Relaxed crystal structures

CsCa(NO2)3 (R3), relaxed in HSE06:
{"group": "R3", "cell": {"a": 7.919, "c": 9.707}, "sites": [["Cs", "3a", 0, 0, 0], ["Ca", "3a", 0, 0, 0.4683], ["N", "9b", 0.1725, 0.7948, 0.3145], ["O", "9b", 0.011, 0.777, 0.2873], ["O", "9b", 0.1065, 0.3603, 0.418]]}

CaAc2GeO6 (R-3), relaxed in HSE06:
{"group": "R-3", "cell": {"a": 5.833, "c": 13.816}, "sites": [["Ca", "3a", 0, 0, 0], ["Ge", "3b", 0, 0, 0.5], ["Ac", "6c", 0, 0, 0.2544], ["O", "18f", 0.2546, 0.3685, 0.0874]]}

CaAc2HfO6 (R3), relaxed in HSE06:
{"group": "R3", "cell": {"a": 6.01, "c": 14.727}, "sites": [["Ca", "3a", 0, 0, 0.005], ["Hf", "3a", 0, 0, 0.502], ["Ac", "3a", 0, 0, 0.2715], ["Ac", "3a", 0, 0, 0.77], ["O", "9b", 0.2839, 0.3724, 0.0772], ["O", "9b", 0.7401, 0.662, 0.9047]]}

CaMg4O5 (C2/m), relaxed in HSE06:
{"group": "C2/m", "cell": {"a": 10.16, "b": 3.055, "c": 7.549, "beta": 119.26}, "sites": [["Ca", "2a", 0, 0, 0], ["Mg", "4i", 0.1947, 0, 0.7908], ["Mg", "4i", 0.3987, 0, 0.5926], ["O", "4i", 0.207, 0, 0.3127], ["O", "4i", 0.6064, 0, 0.8851], ["O", "2c", 0, 0, 0.5]]}

Li2CaSc2O5 (Cm), relaxed in HSE06:
{"group": "Cm", "cell": {"a": 11.118, "b": 3.176, "c": 8.132, "beta": 127.17}, "sites": [["Ca", "2a", 0, 0, 0], ["Sc", "2a", 0.1801, 0, 0.8089], ["Sc", "2a", 0.5972, 0, 0.4136], ["Li", "2a", 0.8249, 0, 0.1818], ["Li", "2a", 0.3905, 0, 0.518], ["O", "2a", 0.1791, 0, 0.3488], ["O", "2a", 0.7556, 0, 0.7275], ["O", "2a", 0.6006, 0, 0.8996], ["O", "2a", 0.3936, 0, 0.1045], ["O", "2a", -0.0072, 0, 0.4877]]}

Na2CaSc2O5 (Cm), relaxed in HSE06:
{"group": "Cm", "cell": {"a": 11.091, "b": 3.189, "c": 7.935, "beta": 121.81}, "sites": [["Ca", "2a", 0, 0, 0], ["Sc", "2a", 0.1989, 0, 0.8143], ["Sc", "2a", 0.5946, 0, 0.4073], ["Na", "2a", 0.8018, 0, 0.2221], ["Na", "2a", 0.3951, 0, 0.595], ["O", "2a", 0.1753, 0, 0.3228], ["O", "2a", 0.7742, 0, 0.7122], ["O", "2a", 0.6103, 0, 0.8962], ["O", "2a", 0.4018, 0, 0.1009], ["O", "2a", 0.0238, 0, 0.5158]]}

Na2CaHfO4 (C2/m), relaxed in HSE06:
{"group": "C2/m", "cell": {"a": 11.107, "b": 3.26, "c": 5.79, "beta": 100.42}, "sites": [["Ca", "2a", 0, 0, 0], ["Hf", "2d", 0, 0.5, 0.5], ["Na", "4i", 0.2481, 0, 0.7536], ["O", "4i", 0.6057, 0, 0.8343], ["O", "4i", 0.1022, 0, 0.392]]}

Li2CaHfO4 (C2/m), relaxed in PBEsol:
{"group": "C2/m", "cell": {"a": 10.053, "b": 3.149, "c": 5.821, "beta": 96.6}, "sites": [["Ca", "2a", 0, 0, 0], ["Hf", "2d", 0, 0.5, 0.5], ["Li", "4i", 0.2302, 0, 0.7174], ["O", "4i", 0.6149, 0, 0.8159], ["O", "4i", 0.1158, 0, 0.3849]]}

Li2CaHfO4 (I-4m2), relaxed in PBEsol:
{"group": "I-4m2", "cell": {"a": 4.247, "c": 10.279}, "sites": [["Ca", "2a", 0, 0, 0], ["Hf", "2c", 0, 0.5, 0.25], ["Li", "2b", 0, 0, 0.5], ["Li", "2d", 0, 0.5, 0.75], ["O", "4e", 0, 0, 0.2421], ["O", "4f", 0, 0.5, 0.0507]]}

Li2CaZrO4 (I-4m2), relaxed in HSE06:
{"group": "I-4m2", "cell": {"a": 4.266, "c": 10.438}, "sites": [["Ca", "2a", 0, 0, 0], ["Zr", "2c", 0, 0.5, 0.25], ["Li", "2b", 0, 0, 0.5], ["Li", "2d", 0, 0.5, 0.75], ["O", "4e", 0, 0, 0.2408], ["O", "4f", 0, 0.5, 0.0527]]}
